Relaxed structures: Fm-3m Cu(110) on P-3m1 La2O2Se(0001)

8 cells of Cu(110) on 5 of La2O2Se(0001), with [001] along [1-100]; the film is strained by +0.9% and −1.1% in the plane and +0.6% along its normal. The learned potential PET-MAD placed the film on the substrate, for up to three pairs of terminations. DFT then relaxed up to 6 Å on each side of the interface, with the rest of the substrate held and the rest of the film rigid, and the same atoms of each slab alone.

The interface (Cu80La30O30Se15), relaxed in r2SCAN+rVV10:
155
Lattice="0 7.0564 0 -10.185 -3.5282 0 0 0 46.08" pbc="T T F"
O -6.113 -1.178 6.769
O -8.15 2.351 6.769
O -4.076 2.351 6.769
O -0.002 2.351 6.769
O -2.039 5.879 6.769
La -8.151 -2.352 7.313
La -6.114 1.176 7.313
La -2.04 1.176 7.313
La -4.077 4.704 7.313
La -0.003 4.704 7.313
Se -8.149 0.003 9.394
Se -4.075 0.003 9.394
Se -0.001 0.003 9.394
Se -6.112 3.531 9.394
Se -2.038 3.531 9.394
La -6.111 -1.176 11.467
La -8.148 2.352 11.467
La -4.074 2.352 11.467
La 0 2.352 11.467
La -2.037 5.88 11.467
O -8.148 -2.352 12.097
O -6.111 1.176 12.097
O -2.037 1.176 12.097
O -4.074 4.704 12.097
O 0 4.704 12.097
O -6.111 -1.176 13.867
O -8.148 2.352 13.867
O -4.074 2.352 13.867
O 0 2.352 13.867
O -2.037 5.88 13.867
La -8.148 -2.352 14.498
La -6.111 1.176 14.498
La -2.037 1.176 14.498
La -4.074 4.704 14.498
La 0 4.704 14.498
Se -8.148 0 16.559
Se -4.074 0 16.559
Se 0 0 16.559
Se -6.111 3.528 16.559
Se -2.037 3.528 16.559
La -6.111 -1.176 18.62
La -8.148 2.352 18.62
La -4.074 2.352 18.62
La 0 2.352 18.62
La -2.037 5.88 18.62
O -8.148 -2.352 19.25
O -6.111 1.176 19.25
O -2.037 1.176 19.25
O -4.074 4.704 19.25
O 0 4.704 19.25
O -6.111 -1.176 21.02
O -8.148 2.352 21.02
O -4.074 2.352 21.02
O 0 2.352 21.02
O -2.037 5.88 21.02
La -6.111 1.175 21.649
La -8.149 -2.351 21.651
La -2.038 1.18 21.652
La -4.075 4.705 21.651
La 0 4.708 21.652
Se -8.142 0.004 23.703
Se -4.081 0.003 23.706
Se -0.001 0.013 23.704
Se -6.111 3.511 23.701
Se -2.039 3.541 23.705
La -6.112 -1.159 25.746
La -10.184 -1.158 25.776
La -8.16 2.378 25.755
La -4.065 2.378 25.755
La -2.037 5.899 25.779
O -10.169 1.18 26.18
O -2.058 1.18 26.188
O -8.108 -2.372 26.263
O -4.117 4.68 26.283
O -6.12 1.124 26.466
Cu -9.99 0.983 28.134
Cu -2.288 0.981 28.137
Cu -7.492 -2.577 28.154
Cu -7.359 0.869 28.217
Cu -4.925 0.88 28.21
Cu -4.793 4.467 28.16
Cu -9.956 -2.685 28.362
Cu -2.331 4.371 28.351
Cu -6.139 -0.919 29.391
Cu -8.711 -0.797 29.376
Cu -3.577 -0.796 29.373
Cu -8.655 2.628 29.389
Cu -3.627 2.625 29.392
Cu -1.012 2.679 29.405
Cu -6.144 2.752 29.361
Cu -1.09 6.199 29.403
Cu -9.972 0.932 30.647
Cu -2.315 0.93 30.646
Cu -7.445 4.446 30.637
Cu -4.846 4.446 30.641
Cu -9.957 -2.623 30.728
Cu -7.394 0.908 30.658
Cu -4.894 0.907 30.656
Cu -2.338 4.434 30.722
Cu -6.148 -0.863 31.919
Cu -8.693 -0.838 31.92
Cu -3.604 -0.836 31.921
Cu -8.687 2.667 31.928
Cu -6.148 2.69 31.907
Cu -3.607 2.664 31.927
Cu -1.052 2.684 31.932
Cu -1.059 6.207 31.934
Cu -9.967 -2.612 33.188
Cu -9.966 0.916 33.169
Cu -7.421 0.915 33.167
Cu -4.877 0.916 33.167
Cu -2.331 0.916 33.168
Cu -7.419 4.444 33.163
Cu -4.879 4.443 33.164
Cu -2.332 4.444 33.187
Cu -8.695 -0.847 34.442
Cu -6.149 -0.847 34.442
Cu -3.603 -0.847 34.442
Cu -8.695 2.681 34.442
Cu -6.149 2.681 34.442
Cu -3.603 2.681 34.442
Cu -1.057 2.681 34.442
Cu -1.057 6.209 34.442
Cu -9.968 -2.611 35.683
Cu -9.968 0.917 35.683
Cu -7.422 0.917 35.683
Cu -4.876 0.917 35.683
Cu -2.33 0.917 35.683
Cu -7.422 4.445 35.683
Cu -4.876 4.445 35.683
Cu -2.33 4.445 35.683
Cu -8.691 -0.847 36.926
Cu -6.144 -0.847 36.926
Cu -3.598 -0.847 36.926
Cu -8.691 2.681 36.926
Cu -6.144 2.681 36.926
Cu -3.598 2.682 36.926
Cu -1.052 2.682 36.926
Cu -1.052 6.21 36.926
Cu -9.965 -2.613 38.219
Cu -9.965 0.915 38.219
Cu -7.419 0.915 38.219
Cu -4.873 0.915 38.219
Cu -2.327 0.915 38.219
Cu -7.419 4.443 38.219
Cu -4.873 4.443 38.219
Cu -2.327 4.443 38.219
Cu -8.693 -0.85 39.365
Cu -6.147 -0.85 39.365
Cu -3.601 -0.85 39.365
Cu -8.693 2.679 39.365
Cu -6.147 2.679 39.365
Cu -3.601 2.679 39.365
Cu -1.054 2.679 39.365
Cu -1.054 6.207 39.365

The strained slab of Fm-3m Cu(110) alone (Cu80), relaxed in r2SCAN+rVV10:
80
Lattice="0 7.0564 0 -10.185 -3.5282 0 0 0 25.6" pbc="T T F"
Cu -9.972 -2.609 7.208
Cu -9.971 0.924 7.208
Cu -7.425 0.922 7.208
Cu -4.879 0.922 7.208
Cu -2.333 0.92 7.208
Cu -7.426 4.449 7.208
Cu -4.88 4.449 7.208
Cu -2.332 4.451 7.207
Cu -8.699 -0.842 8.347
Cu -6.152 -0.842 8.348
Cu -3.606 -0.843 8.348
Cu -8.697 2.686 8.35
Cu -6.152 2.686 8.349
Cu -3.605 2.686 8.348
Cu -1.059 2.686 8.346
Cu -1.06 6.213 8.35
Cu -9.97 -2.605 9.659
Cu -9.971 0.921 9.66
Cu -7.425 0.921 9.659
Cu -4.878 0.922 9.659
Cu -2.332 0.923 9.659
Cu -4.878 4.45 9.66
Cu -2.332 4.449 9.659
Cu -7.424 4.451 9.659
Cu -8.698 -0.842 10.904
Cu -6.152 -0.842 10.903
Cu -3.606 -0.842 10.903
Cu -8.698 2.686 10.904
Cu -6.152 2.686 10.903
Cu -3.606 2.686 10.904
Cu -1.059 2.686 10.903
Cu -1.06 6.215 10.904
Cu -9.972 -2.606 12.164
Cu -9.973 0.922 12.164
Cu -7.426 0.922 12.164
Cu -4.88 0.922 12.164
Cu -2.334 0.922 12.164
Cu -7.426 4.45 12.164
Cu -4.88 4.45 12.164
Cu -2.334 4.45 12.164
Cu -8.7 -0.842 13.426
Cu -6.154 -0.842 13.426
Cu -3.608 -0.842 13.426
Cu -8.7 2.686 13.426
Cu -6.154 2.686 13.426
Cu -3.608 2.686 13.426
Cu -1.062 2.686 13.426
Cu -1.062 6.215 13.426
Cu -9.973 -2.606 14.668
Cu -9.973 0.922 14.668
Cu -7.427 0.922 14.668
Cu -4.881 0.922 14.668
Cu -2.334 0.922 14.668
Cu -7.427 4.45 14.668
Cu -4.881 4.45 14.668
Cu -2.334 4.45 14.668
Cu -8.695 -0.841 15.91
Cu -6.149 -0.841 15.91
Cu -3.603 -0.841 15.91
Cu -8.695 2.687 15.91
Cu -6.149 2.687 15.91
Cu -3.603 2.687 15.91
Cu -1.057 2.687 15.91
Cu -1.057 6.215 15.91
Cu -9.97 -2.608 17.204
Cu -9.97 0.92 17.204
Cu -7.424 0.92 17.204
Cu -4.878 0.92 17.204
Cu -2.332 0.92 17.204
Cu -7.424 4.448 17.204
Cu -4.878 4.448 17.204
Cu -2.332 4.448 17.204
Cu -8.698 -0.844 18.349
Cu -6.152 -0.844 18.349
Cu -3.606 -0.844 18.349
Cu -8.698 2.684 18.349
Cu -6.152 2.684 18.349
Cu -3.606 2.684 18.349
Cu -1.059 2.684 18.349
Cu -1.059 6.212 18.349
